Relaxed structures from a DFT study of interstitial H in amorphous InGaZnO4

They can include metastable forms and reference structures, such as a clean host or a free molecule. Learned potentials proposed many of the starting structures, and made any amorphous part.

A periodic cell (24 Ga, 1 H, 24 In, 96 O and 24 Zn atoms, charge -1), relaxed in r2SCAN:
169
Lattice="12.855 0 0 0 12.855 0 0 0 12.855" pbc="T T T"
O 3.196 9.906 0.088
O 5.441 7.48 0.178
O 0.867 7.9 0.38
In 2.896 7.897 0.441
O 11.256 8.757 0.363
Zn 7.268 3.146 0.613
O 8.326 7.291 0.572
O 0.95 3.883 1.018
O 0.456 11.04 1.02
In 7.953 11.435 1.006
Ga 5.621 0.859 1.116
Zn 11.336 10.701 1.159
Zn 4.369 10.994 1.2
In 5.104 5.72 1.319
Ga 6.697 8.435 1.334
Zn 0.512 0.353 1.382
Ga 10.185 0.955 1.402
In 11.81 4.085 1.495
Zn 2.491 2.881 1.6
O 11.293 6.027 1.601
Zn 12.368 7.564 1.696
O 10.16 2.761 1.752
O 4.127 1.676 1.926
O 6.586 4.457 1.915
Zn 9.49 6.522 1.918
O 6.086 12.052 1.909
O 11.575 12.76 1.929
O 3.479 6.865 2.117
O 5.231 9.452 2.148
O 2.792 11.867 2.133
O 6.868 1.825 2.228
O 8.957 12.772 2.351
O 7.808 9.788 2.471
O 3.71 4.234 2.615
O 1.406 1.464 2.836
O 6.329 7.005 2.804
In 1.433 10.486 2.842
O 10.593 10.419 3.047
In 5.431 3.035 3.152
O 0.367 8.576 3.179
O 8.967 5.121 3.349
In 3.216 0.531 3.48
Ga 3.011 5.638 3.483
O 9.954 7.726 3.451
Zn 4.684 8.123 3.53
Zn 7.917 0.919 3.633
Ga 9.175 9.36 3.606
In 6.17 10.817 3.626
Zn 9.908 3.153 3.701
O 11.89 3.784 3.673
Ga 7.169 5.571 3.711
O 1.247 6.055 3.764
Zn 10.928 12.253 3.796
O 2.828 9.274 3.873
Zn 11.849 9.43 4.197
Ga 1.727 7.843 4.339
O 0.05 11.23 4.308
O 11.074 1.23 4.539
In 0.154 1.931 4.485
O 4.386 11.93 4.532
O 4.351 1.952 4.689
O 8.463 2.422 4.71
O 6.122 4.362 4.676
Ga 0.09 4.937 4.67
O 3.603 6.856 4.777
In 9.883 6.241 4.92
O 7.048 12.449 4.866
O 5.575 9.317 4.975
O 8.422 9.69 5.23
O 1.169 3.6 5.35
O 7.79 6.605 5.374
Zn 3.789 10.237 5.352
O 11.835 6.003 5.636
In 5.36 0.449 5.831
O 10.059 11.905 5.834
O 1.027 0.64 5.897
Zn 4.829 3.62 5.939
O 11.159 8.915 5.868
Ga 0.631 11.727 5.997
O 1.318 7.994 6.114
Zn 8.182 11.458 6.071
In 7.056 8.49 6.244
Zn 10.55 0.933 6.416
O 2.204 10.9 6.365
In 7.936 2.955 6.606
O 9.474 4.854 6.572
O 3.55 4.738 6.72
Zn 12.395 7.69 6.75
Ga 10.721 10.451 6.757
O 5.858 2.254 6.918
In 3.947 6.808 6.937
Ga 1.962 3.845 7.046
Ga 7.897 5.824 7.17
O 3.944 9.083 7.18
Ga 2.066 9.299 7.212
O 5.994 6.942 7.331
O 8.815 1.201 7.361
O 12.331 11.147 7.356
O 11.851 1.893 7.536
O 7.124 10.39 7.546
Zn 11.332 5.214 7.552
O 4.7 12.646 7.675
Zn 0.865 1.177 7.835
O 0.639 4.854 7.803
O 2.521 2.284 7.858
O 8.375 7.395 8.044
O 7.354 4.32 8.12
O 11.53 7.026 8.266
O 9.806 10.071 8.285
In 5.145 10.684 8.309
In 4.486 1.844 8.545
O 2.812 6.988 8.682
O 1.1 9.135 8.706
Ga 11.503 2.671 9.149
Ga 8.675 1.088 9.167
Zn 6.756 7.395 9.171
In 10.041 8.081 9.197
Ga 8.228 10.641 9.188
O 0.986 12.573 9.2
O 11.201 4.474 9.359
In 1.21 5.933 9.465
In 12.612 10.59 9.463
Zn 2.776 12.173 9.586
O 7.008 1.673 9.713
O 3.632 10.532 9.677
O 4.764 3.491 9.848
O 8.972 12.252 9.923
O 9.961 2.089 9.968
In 2.828 8.698 10.002
O 6.464 11.208 9.991
O 0.138 2.155 10.113
In 6.811 3.821 10.152
O 5.363 8.305 10.173
O 4.134 0.645 10.252
O 8.338 9.114 10.322
O 11.324 9.158 10.523
O 6.671 5.973 10.591
O 1.953 4.449 10.732
O 11.787 12.067 10.812
Ga 0.296 0.455 10.926
Ga 11.221 5.52 10.899
O 12.72 6.617 10.931
O 9.796 6.699 11.004
In 6.194 0.225 11.078
Ga 3.622 3.883 11.242
Zn 6.386 9.599 11.157
O 1.001 9.703 11.165
Ga 5.048 6.766 11.338
O 3.186 7.199 11.373
Ga 10.092 12.33 11.437
O 1.949 12.425 11.67
Zn 9.85 2.841 11.786
Ga 12.572 8.366 11.785
In 0.674 3.243 11.89
O 8.182 3.967 11.883
Zn 8.192 5.983 11.917
Ga 3.362 0.75 11.974
O 11.411 4.066 12.104
O 4.644 5.044 12.219
In 9.406 8.854 12.195
O 2.902 2.482 12.307
H 7.457 12.422 12.317
O 9.79 0.986 12.454
O 6.13 1.891 12.48
Ga 1.658 10.77 12.502
O 0.166 1.301 12.607
O 9.769 11.008 12.727
O 4.661 12.553 12.704
O 7.265 9.665 12.816

A periodic cell (24 Ga, 1 H, 24 In, 96 O and 24 Zn atoms, charge -1), relaxed in HSE06:
169
Lattice="12.855 0 0 0 12.855 0 0 0 12.855" pbc="T T T"
O 5.476 7.469 0.181
O 3.143 9.879 0.167
O 0.831 7.839 0.338
O 11.249 8.761 0.326
In 2.84 7.87 0.427
Zn 7.229 3.156 0.594
O 8.337 7.293 0.557
O 0.931 3.869 1.014
O 0.45 11.03 1.035
In 7.951 11.438 1.015
Ga 5.618 0.852 1.129
Zn 11.328 10.705 1.16
Zn 4.354 10.991 1.211
In 5.108 5.736 1.315
Ga 6.698 8.444 1.336
Zn 0.51 0.354 1.403
Ga 10.183 0.956 1.398
In 11.805 4.093 1.492
Zn 2.483 2.886 1.611
O 11.283 6.021 1.626
Zn 12.35 7.569 1.676
O 10.182 2.757 1.757
O 4.122 1.673 1.929
O 6.558 4.456 1.901
Zn 9.479 6.523 1.923
O 6.093 12.053 1.918
O 11.57 12.764 1.93
O 3.476 6.864 2.089
O 6.843 1.834 2.241
O 5.244 9.461 2.152
O 2.778 11.876 2.153
O 8.944 12.79 2.337
O 7.807 9.799 2.481
O 3.695 4.239 2.621
O 6.328 7.004 2.807
In 1.438 10.486 2.845
O 1.412 1.464 2.862
O 10.579 10.42 3.049
In 5.412 3.047 3.141
O 0.373 8.579 3.164
O 8.946 5.126 3.352
In 3.226 0.537 3.478
Ga 3.009 5.655 3.467
O 9.933 7.726 3.461
Zn 4.684 8.135 3.525
Zn 7.898 0.924 3.631
Ga 9.168 9.361 3.618
In 6.168 10.822 3.626
Zn 9.922 3.132 3.708
O 11.901 3.781 3.665
Ga 7.158 5.576 3.724
O 1.252 6.06 3.767
Zn 10.945 12.257 3.8
O 2.82 9.275 3.869
Zn 11.856 9.446 4.177
Ga 1.722 7.848 4.339
O 0.056 11.238 4.3
In 0.163 1.935 4.499
O 4.387 11.942 4.53
O 11.092 1.235 4.551
O 4.362 1.947 4.683
O 8.467 2.419 4.725
O 6.103 4.364 4.656
Ga 0.088 4.939 4.655
O 3.594 6.866 4.765
In 9.879 6.229 4.903
O 7.037 12.449 4.876
O 5.58 9.328 4.969
O 8.41 9.674 5.24
Zn 3.788 10.243 5.344
O 1.148 3.606 5.363
O 7.795 6.599 5.39
O 11.828 6.004 5.608
In 5.354 0.454 5.827
O 10.055 11.905 5.845
O 1.011 0.637 5.906
Zn 4.833 3.625 5.939
O 11.174 8.951 5.851
Ga 0.623 11.727 5.995
O 1.31 8.001 6.111
Zn 8.177 11.442 6.065
In 7.041 8.484 6.242
O 2.19 10.898 6.342
Zn 10.554 0.933 6.426
In 7.924 2.937 6.611
O 9.493 4.854 6.559
O 3.545 4.75 6.706
Zn 12.372 7.69 6.723
Ga 10.726 10.459 6.766
O 5.845 2.251 6.928
In 3.932 6.817 6.922
Ga 1.963 3.856 7.041
Ga 7.953 5.818 7.168
O 3.937 9.1 7.175
Ga 2.066 9.306 7.197
O 5.961 6.968 7.305
O 8.823 1.222 7.38
O 12.333 11.151 7.367
O 11.86 1.882 7.555
Zn 11.339 5.224 7.551
O 7.111 10.381 7.556
O 4.712 12.651 7.667
Zn 0.873 1.17 7.843
O 0.661 4.869 7.819
O 2.524 2.295 7.854
O 7.365 4.322 8.098
O 8.348 7.383 8.067
O 11.469 7.044 8.221
O 9.782 10.062 8.265
In 5.157 10.705 8.314
In 4.467 1.833 8.548
O 2.82 6.99 8.678
O 1.14 9.173 8.712
Zn 6.696 7.341 9.137
Ga 8.688 1.09 9.181
Ga 11.513 2.664 9.158
In 10.024 8.09 9.199
Ga 8.234 10.646 9.191
O 1 12.57 9.22
O 11.205 4.463 9.344
In 1.261 5.906 9.481
In 12.631 10.595 9.466
Zn 2.781 12.144 9.639
O 7.03 1.673 9.738
O 3.666 10.518 9.687
O 4.773 3.465 9.861
O 8.99 12.253 9.919
O 9.973 2.087 9.973
In 2.843 8.696 9.982
O 6.479 11.221 9.995
O 0.137 2.15 10.134
In 6.816 3.816 10.127
O 5.383 8.293 10.191
O 4.145 0.639 10.26
O 8.373 9.143 10.348
O 11.355 9.16 10.474
O 6.655 5.946 10.582
O 1.968 4.434 10.755
O 11.796 12.064 10.819
Ga 0.304 0.448 10.934
Ga 11.234 5.517 10.87
O 12.727 6.615 10.873
O 9.811 6.691 10.985
In 6.199 0.229 11.086
Zn 6.416 9.598 11.147
O 1.011 9.697 11.172
Ga 3.639 3.868 11.257
Ga 5.056 6.77 11.352
O 3.199 7.223 11.369
Ga 10.099 12.328 11.44
Ga 12.563 8.359 11.747
O 1.967 12.408 11.68
Zn 9.851 2.849 11.782
In 0.677 3.234 11.898
O 8.169 3.96 11.867
Zn 8.201 5.983 11.886
Ga 3.374 0.744 11.985
O 11.422 4.075 12.094
O 4.625 5.058 12.227
In 9.389 8.864 12.217
O 2.915 2.471 12.312
H 7.469 12.432 12.321
O 9.811 0.987 12.451
O 6.113 1.872 12.491
Ga 1.643 10.761 12.514
O 0.208 1.289 12.612
O 9.764 11.016 12.733
O 4.664 12.541 12.713
O 7.275 9.672 12.827

A periodic cell (24 Ga, 24 In, 96 O and 24 Zn atoms), relaxed in r2SCAN:
168
Lattice="12.855 0 0 0 12.855 0 0 0 12.855" pbc="T T T"
O 7.268 9.754 0
O 3.213 9.884 0.034
O 5.477 7.487 0.153
O 0.86 7.907 0.382
In 2.885 7.882 0.43
O 11.264 8.805 0.373
O 8.325 7.335 0.562
Zn 7.424 3.056 0.667
O 0.921 3.882 0.998
O 0.485 11.06 1.027
Ga 5.722 0.783 1.125
Zn 4.412 10.947 1.134
Zn 11.367 10.707 1.168
In 8.1 11.323 1.199
In 5.138 5.71 1.285
Ga 6.713 8.426 1.332
Zn 0.505 0.356 1.355
Ga 10.191 0.974 1.403
In 11.783 4.114 1.477
O 11.268 6.058 1.538
Zn 2.489 2.892 1.561
O 10.118 2.778 1.742
Zn 12.364 7.576 1.708
O 4.199 1.649 1.837
O 6.587 4.398 1.837
O 6.187 11.975 1.848
Zn 9.473 6.541 1.922
O 11.571 12.754 1.904
O 3.506 6.847 2.086
O 5.24 9.434 2.144
O 2.864 11.835 2.085
O 6.886 1.796 2.288
O 8.992 12.794 2.409
O 3.689 4.207 2.587
O 7.815 9.706 2.562
O 1.435 1.451 2.793
O 6.329 6.971 2.784
In 1.475 10.496 2.838
In 5.427 3.034 3.107
O 10.566 10.425 3.051
O 0.38 8.595 3.17
O 8.953 5.117 3.33
In 3.259 0.526 3.403
Ga 3.006 5.629 3.445
O 9.98 7.703 3.472
Zn 4.69 8.098 3.524
O 11.895 3.796 3.643
In 6.137 10.8 3.635
Zn 7.924 0.923 3.698
Zn 9.947 3.117 3.719
Ga 7.171 5.576 3.731
O 1.244 6.064 3.724
Ga 9.207 9.324 3.698
Zn 10.916 12.267 3.791
O 2.846 9.263 3.866
Zn 11.883 9.477 4.191
Ga 1.732 7.839 4.329
O 0.073 11.26 4.28
O 11.088 1.256 4.509
In 0.185 1.932 4.455
O 4.384 11.915 4.51
O 4.344 1.936 4.643
O 6.106 4.355 4.639
Ga 0.097 4.946 4.645
O 8.498 2.425 4.747
O 3.597 6.835 4.758
In 9.888 6.197 4.912
O 7.027 12.432 4.873
O 5.578 9.295 4.981
O 1.178 3.611 5.323
O 8.453 9.689 5.312
O 7.788 6.599 5.372
Zn 3.784 10.223 5.357
O 11.844 6.004 5.621
In 5.326 0.444 5.827
O 11.167 8.955 5.85
O 10.052 11.931 5.819
O 1.002 0.656 5.902
Zn 4.802 3.628 5.889
Ga 0.629 11.74 5.989
O 1.318 7.992 6.104
Zn 8.174 11.48 6.097
In 7.053 8.487 6.262
Zn 10.539 0.959 6.394
O 2.197 10.903 6.356
In 7.91 2.943 6.621
O 9.484 4.862 6.583
O 3.548 4.734 6.73
Zn 12.38 7.701 6.717
Ga 10.709 10.476 6.753
O 5.825 2.265 6.887
In 3.936 6.808 6.929
Ga 1.945 3.858 7.03
Ga 7.913 5.831 7.168
O 3.934 9.092 7.182
Ga 2.051 9.302 7.206
O 5.984 6.951 7.334
O 12.325 11.164 7.347
O 8.791 1.178 7.36
O 11.82 1.921 7.524
Zn 11.346 5.222 7.546
O 7.114 10.413 7.594
O 4.701 12.655 7.693
Zn 0.828 1.197 7.832
O 2.49 2.296 7.848
O 0.621 4.86 7.791
O 8.371 7.414 8.036
O 7.344 4.333 8.104
O 11.537 7.045 8.252
O 9.817 10.111 8.307
In 5.13 10.677 8.319
In 4.45 1.889 8.515
O 2.796 7.003 8.673
O 1.09 9.149 8.704
Ga 11.477 2.69 9.141
Ga 8.648 1.101 9.166
Zn 6.748 7.418 9.161
In 10.041 8.09 9.181
Ga 8.226 10.654 9.21
O 0.963 12.585 9.196
O 11.174 4.492 9.36
In 1.182 5.957 9.445
In 12.592 10.596 9.453
Zn 2.757 12.191 9.556
O 6.968 1.71 9.655
O 3.619 10.556 9.684
O 4.762 3.488 9.868
O 9.945 2.082 9.967
In 2.816 8.714 10.001
O 8.894 12.28 9.988
O 0.115 2.165 10.097
In 6.809 3.864 10.125
O 6.447 11.226 10.062
O 4.073 0.699 10.239
O 5.362 8.336 10.168
O 8.319 9.128 10.333
O 11.296 9.164 10.539
O 6.67 5.997 10.576
O 1.919 4.459 10.713
O 11.769 12.075 10.803
In 6.095 0.24 10.941
Ga 0.284 0.463 10.907
Ga 11.203 5.534 10.902
O 12.704 6.63 10.928
O 9.78 6.719 11.006
Ga 3.586 3.916 11.222
Zn 6.383 9.584 11.2
O 0.982 9.713 11.162
Ga 5.045 6.779 11.32
O 3.185 7.203 11.358
Ga 10.093 12.364 11.439
O 1.94 12.426 11.672
Zn 9.823 2.848 11.771
Ga 12.571 8.375 11.788
In 0.64 3.256 11.873
O 8.154 3.974 11.878
Zn 8.177 5.994 11.923
Ga 3.335 0.745 11.996
O 11.382 4.069 12.096
O 4.637 5.053 12.192
In 9.439 8.857 12.166
O 2.923 2.496 12.313
O 9.753 0.992 12.468
O 6.651 1.484 12.527
Ga 1.668 10.766 12.496
O 0.153 1.307 12.586
O 9.737 11.046 12.732
O 4.701 12.563 12.652

A periodic cell (24 Ga, 1 H, 24 In, 96 O and 24 Zn atoms, charge -1), relaxed in r2SCAN:
169
Lattice="12.855 0 0 0 12.855 0 0 0 12.855" pbc="T T T"
O 5.579 7.461 0.161
O 0.779 7.729 0.315
O 11.189 8.623 0.265
In 2.778 7.895 0.477
O 8.33 7.252 0.593
Zn 4.614 10.719 0.71
Zn 7.679 3.021 0.827
O 2.727 9.958 0.826
O 0.889 4.011 0.961
O 0.198 11.078 1.002
Zn 11.298 10.384 1.133
Ga 5.794 0.791 1.154
In 8.211 11.324 1.201
In 5.178 5.714 1.285
Ga 6.786 8.403 1.334
Zn 0.712 0.452 1.456
Ga 10.34 1.062 1.487
In 11.734 4.089 1.455
Zn 2.479 3.066 1.592
O 11.235 6.021 1.57
O 9.915 2.869 1.7
Zn 12.366 7.491 1.71
O 6.309 11.965 1.778
O 4.315 1.694 1.875
O 6.659 4.418 1.851
Zn 9.461 6.512 1.961
O 3.538 6.896 2.094
O 5.294 9.464 2.078
O 2.312 12.298 2.092
O 11.861 0.566 2.35
O 6.982 1.788 2.318
O 9.171 12.785 2.436
O 3.772 4.284 2.56
O 7.856 9.716 2.567
In 1.506 10.502 2.692
O 6.346 7.014 2.798
O 1.555 1.887 2.902
O 10.597 10.446 3.009
In 5.513 3.057 3.114
O 0.405 8.576 3.108
In 3.218 0.702 3.432
O 8.95 5.13 3.388
Ga 3.073 5.67 3.471
O 10.001 7.718 3.468
Zn 4.695 8.161 3.483
O 11.832 3.831 3.6
In 6.128 10.847 3.558
Zn 8.025 0.9 3.712
O 1.296 6.063 3.748
Ga 9.242 9.343 3.71
Zn 9.858 3.171 3.774
Ga 7.166 5.615 3.754
Zn 10.949 12.33 3.817
O 2.848 9.334 3.854
Zn 11.936 9.486 4.161
In 0.037 1.931 4.337
Ga 1.761 7.878 4.305
O 0.075 11.226 4.253
O 4.381 11.993 4.397
O 6.012 4.468 4.626
Ga 0.092 4.94 4.601
O 10.9 1.417 4.654
O 4.404 2.001 4.671
O 8.31 2.509 4.734
O 3.623 6.91 4.763
In 9.892 6.242 4.943
O 7.06 12.424 4.856
O 5.586 9.374 4.953
O 1.065 3.581 5.346
O 8.492 9.682 5.327
Zn 3.797 10.304 5.31
O 7.793 6.633 5.374
O 11.858 6.009 5.597
In 5.367 0.469 5.791
O 0.911 0.67 5.82
O 11.179 8.951 5.809
O 10.097 11.923 5.801
Zn 4.806 3.637 5.907
Ga 0.648 11.738 5.929
O 1.32 8.059 6.074
Zn 8.203 11.471 6.093
In 7.044 8.51 6.249
O 2.249 10.973 6.357
Zn 10.548 0.934 6.489
O 9.476 4.873 6.583
In 7.924 2.928 6.678
O 3.504 4.755 6.675
Zn 12.398 7.693 6.674
Ga 10.745 10.465 6.742
O 5.831 2.282 6.917
In 3.98 6.812 6.934
Ga 1.918 3.838 6.985
Ga 7.886 5.846 7.176
O 3.955 9.088 7.17
Ga 2.084 9.352 7.17
O 6.027 6.959 7.347
O 12.382 11.124 7.322
O 8.777 1.135 7.399
Zn 11.347 5.207 7.532
O 11.836 1.848 7.608
O 7.139 10.412 7.589
O 4.745 12.665 7.655
Zn 0.851 1.166 7.772
O 2.503 2.281 7.806
O 0.602 4.821 7.799
O 8.427 7.414 8.008
O 7.364 4.335 8.132
O 11.566 7.035 8.213
O 9.829 10.139 8.288
In 5.17 10.697 8.295
In 4.453 1.866 8.525
O 2.849 6.947 8.698
O 1.179 9.166 8.702
In 10.092 8.108 9.148
Ga 8.652 1.056 9.213
Ga 11.486 2.666 9.184
Zn 6.905 7.502 9.243
Ga 8.235 10.634 9.243
O 1.005 12.608 9.204
O 11.122 4.46 9.335
In 1.197 5.928 9.415
In 12.674 10.604 9.436
O 3.661 10.56 9.644
Zn 2.776 12.177 9.628
O 6.98 1.697 9.68
O 4.783 3.466 9.882
In 2.909 8.693 9.939
O 9.957 2.031 10.004
O 8.945 12.249 10.047
O 0.124 2.181 10.15
O 5.409 8.313 10.134
O 6.485 11.24 10.058
In 6.83 3.857 10.151
O 4.077 0.705 10.288
O 8.355 9.057 10.261
O 11.403 9.167 10.452
O 6.718 5.987 10.588
O 1.954 4.466 10.709
O 11.849 12.056 10.812
Ga 0.328 0.478 10.936
Ga 11.176 5.499 10.874
O 12.687 6.574 10.856
In 6.106 0.24 10.986
O 9.773 6.7 10.985
Ga 3.614 3.923 11.23
O 1.077 9.653 11.209
Ga 5.1 6.812 11.332
Zn 6.104 9.72 11.349
O 3.253 7.327 11.432
Ga 10.182 12.339 11.469
Ga 12.568 8.303 11.721
O 1.978 12.364 11.686
Zn 9.828 2.803 11.794
In 0.664 3.282 11.888
O 8.177 3.929 11.909
Zn 8.192 5.933 11.955
H 4.667 10.058 12.045
Ga 3.308 0.764 12.066
O 11.372 4.05 12.082
In 9.334 8.776 12.14
O 4.639 5.091 12.184
O 2.951 2.532 12.362
O 9.984 0.966 12.537
O 0.287 1.308 12.623
O 6.827 1.37 12.572
Ga 1.484 10.79 12.576
O 9.817 11.014 12.739
O 4.681 12.617 12.728
O 7.421 9.693 12.826

A periodic cell (24 Ga, 1 H, 24 In, 96 O and 24 Zn atoms, charge -1), relaxed in HSE06:
169
Lattice="12.855 0 0 0 12.855 0 0 0 12.855" pbc="T T T"
O 7.448 9.679 0.006
O 5.637 7.427 0.159
O 0.758 7.702 0.306
O 11.189 8.636 0.256
In 2.738 7.883 0.483
O 8.345 7.232 0.584
Zn 7.473 3 0.662
Zn 4.641 10.672 0.691
O 2.746 9.937 0.825
O 0.895 3.998 0.953
O 0.222 11.016 1.003
Zn 11.294 10.414 1.138
Ga 5.75 0.754 1.159
In 8.212 11.301 1.236
In 5.178 5.714 1.274
Ga 6.804 8.383 1.342
Zn 0.686 0.443 1.473
Ga 10.312 1.045 1.47
In 11.768 4.09 1.485
Zn 2.468 3.056 1.608
O 10.039 2.853 1.744
O 6.58 4.346 1.745
O 11.249 6.005 1.673
Zn 12.35 7.504 1.708
O 6.291 11.932 1.761
O 4.273 1.677 1.864
Zn 9.449 6.481 1.963
O 3.557 6.893 2.067
O 5.315 9.431 2.079
O 2.29 12.293 2.096
O 11.804 0.414 2.257
O 6.925 1.759 2.311
O 9.123 12.797 2.424
O 3.752 4.282 2.578
O 7.847 9.716 2.601
In 1.51 10.499 2.692
O 6.361 6.967 2.82
O 1.527 1.869 2.928
O 10.573 10.44 3.016
In 5.488 3.054 3.077
O 0.403 8.59 3.115
In 3.203 0.692 3.417
O 8.923 5.118 3.404
Ga 3.082 5.694 3.453
O 9.956 7.712 3.471
Zn 4.706 8.153 3.486
O 11.878 3.842 3.641
In 6.11 10.838 3.55
Zn 7.976 0.896 3.7
O 1.317 6.091 3.725
Ga 9.234 9.34 3.739
Zn 9.904 3.129 3.775
O 2.843 9.33 3.842
Zn 10.971 12.331 3.81
Ga 7.18 5.638 3.852
Zn 11.942 9.526 4.148
Ga 1.75 7.893 4.313
O 0.085 11.252 4.255
In 0.093 1.982 4.426
O 4.361 11.988 4.377
O 10.982 1.398 4.641
O 6.033 4.418 4.602
Ga 0.13 4.978 4.597
O 4.394 1.989 4.651
O 8.373 2.461 4.768
O 3.625 6.913 4.759
In 9.96 6.217 4.894
O 5.594 9.371 4.942
O 7.018 12.419 4.867
Zn 3.787 10.295 5.302
O 1.107 3.635 5.37
O 7.837 6.593 5.441
O 8.477 9.655 5.356
O 11.921 6.087 5.552
In 5.315 0.453 5.776
O 11.188 9.005 5.793
O 10.068 11.931 5.799
O 0.93 0.684 5.862
Zn 4.786 3.648 5.877
Ga 0.636 11.758 5.935
O 1.339 8.079 6.087
Zn 8.176 11.455 6.089
In 7.03 8.487 6.249
O 2.231 10.99 6.333
Zn 10.539 0.948 6.474
O 9.651 4.91 6.566
In 7.836 2.827 6.668
O 3.528 4.781 6.701
Zn 12.389 7.745 6.665
Ga 10.734 10.491 6.744
O 5.776 2.272 6.915
In 3.938 6.855 6.928
Ga 1.941 3.879 7.013
Ga 8.122 5.795 7.193
O 3.943 9.143 7.155
Ga 2.081 9.392 7.174
O 5.95 7.045 7.324
O 12.364 11.161 7.331
O 8.775 1.122 7.417
Zn 11.434 5.254 7.545
O 11.829 1.867 7.607
O 7.129 10.408 7.607
O 4.736 12.666 7.645
Zn 0.839 1.178 7.806
O 2.489 2.311 7.827
O 0.642 4.877 7.82
O 7.445 4.312 8.074
O 8.404 7.375 8.07
O 11.527 7.097 8.192
O 9.816 10.138 8.278
In 5.175 10.709 8.295
In 4.413 1.855 8.525
O 2.837 6.995 8.708
O 1.196 9.238 8.712
Zn 6.773 7.389 9.148
Ga 8.665 1.058 9.229
Ga 11.481 2.683 9.181
In 10.07 8.13 9.171
Ga 8.242 10.645 9.247
O 0.999 12.61 9.227
O 11.159 4.478 9.338
In 12.656 10.625 9.435
In 1.243 5.933 9.456
O 6.989 1.69 9.681
O 3.686 10.556 9.651
Zn 2.762 12.149 9.663
O 4.79 3.444 9.877
O 9.949 2.069 9.994
In 2.892 8.721 9.962
O 8.961 12.256 10.045
In 6.836 3.843 10.093
O 6.495 11.26 10.062
O 0.102 2.18 10.162
O 5.422 8.294 10.154
O 4.063 0.702 10.283
O 8.394 9.11 10.306
O 11.425 9.181 10.437
O 6.685 5.939 10.558
O 1.961 4.449 10.715
O 12.697 6.595 10.834
O 11.838 12.066 10.825
Ga 0.318 0.478 10.946
Ga 11.195 5.513 10.869
In 6.072 0.241 10.966
O 9.788 6.705 10.987
Ga 3.625 3.908 11.23
O 1.096 9.643 11.222
Ga 5.092 6.816 11.344
Zn 6.182 9.694 11.328
O 3.256 7.364 11.448
Ga 10.17 12.343 11.483
Ga 12.568 8.318 11.712
O 1.977 12.354 11.693
Zn 9.848 2.83 11.794
O 8.166 3.922 11.845
In 0.662 3.278 11.888
Zn 8.18 5.938 11.906
H 4.719 10.036 12.025
Ga 3.298 0.757 12.07
O 11.388 4.079 12.092
O 4.598 5.112 12.178
In 9.337 8.773 12.165
O 2.961 2.524 12.351
O 9.939 0.984 12.524
O 0.32 1.311 12.622
O 6.729 1.384 12.555
Ga 1.507 10.778 12.584
O 4.665 12.598 12.714
O 9.809 11.036 12.763
